Relaxed surfaces of Al2FeRh (P4/mmm)

Miller indices refer to the conventional cell with roughly a = 2.9 Å, c = 12.4 Å. A slab's termination, or an adsorbate's site, needn't be the most stable one. Unless it was free, the lattice is the bulk crystal's, which may come from another functional.

A (104) slab (24 Al, 12 Fe and 12 Rh atoms), relaxed in r2SCAN:
48
Lattice="2.9103 0 0 0 16.7778 0 0 0 24.9103" pbc="T T F"
Al 1.455 0.904 7.037
Al 1.455 5.183 7.092
Al 1.455 9.454 7.063
Al 1.455 13.568 7.146
Fe 0 3.054 7.245
Fe 0 7.315 7.336
Rh 0 11.488 7.301
Rh 0 15.638 7.279
Rh 0 1.062 9.274
Al 1.455 3.145 9.326
Fe 0 5.21 9.256
Fe 0 9.359 9.286
Al 1.455 11.48 9.313
Al 1.455 15.689 9.281
Al 1.455 7.28 9.417
Rh 0 13.577 9.386
Al 1.455 1.018 11.372
Rh 0 3.143 11.417
Al 1.455 5.258 11.377
Fe 0 7.323 11.412
Al 1.455 9.392 11.402
Fe 0 11.465 11.412
Rh 0 15.698 11.411
Al 1.455 13.562 11.466
Al 1.455 7.367 13.444
Rh 0 1.01 13.495
Al 1.455 3.134 13.54
Rh 0 5.232 13.5
Fe 0 9.465 13.498
Al 1.455 11.538 13.508
Fe 0 13.607 13.498
Al 1.455 15.672 13.533
Rh 0 7.354 15.524
Al 1.455 13.648 15.492
Al 1.455 1.007 15.588
Rh 0 3.09 15.638
Al 1.455 5.242 15.629
Al 1.455 9.451 15.597
Fe 0 11.571 15.624
Fe 0 15.718 15.652
Rh 0 5.294 17.631
Rh 0 9.443 17.609
Fe 0 13.616 17.574
Fe 0 1.1 17.67
Al 1.455 7.363 17.765
Al 1.455 11.476 17.847
Al 1.455 15.748 17.814
Al 1.455 3.251 17.873
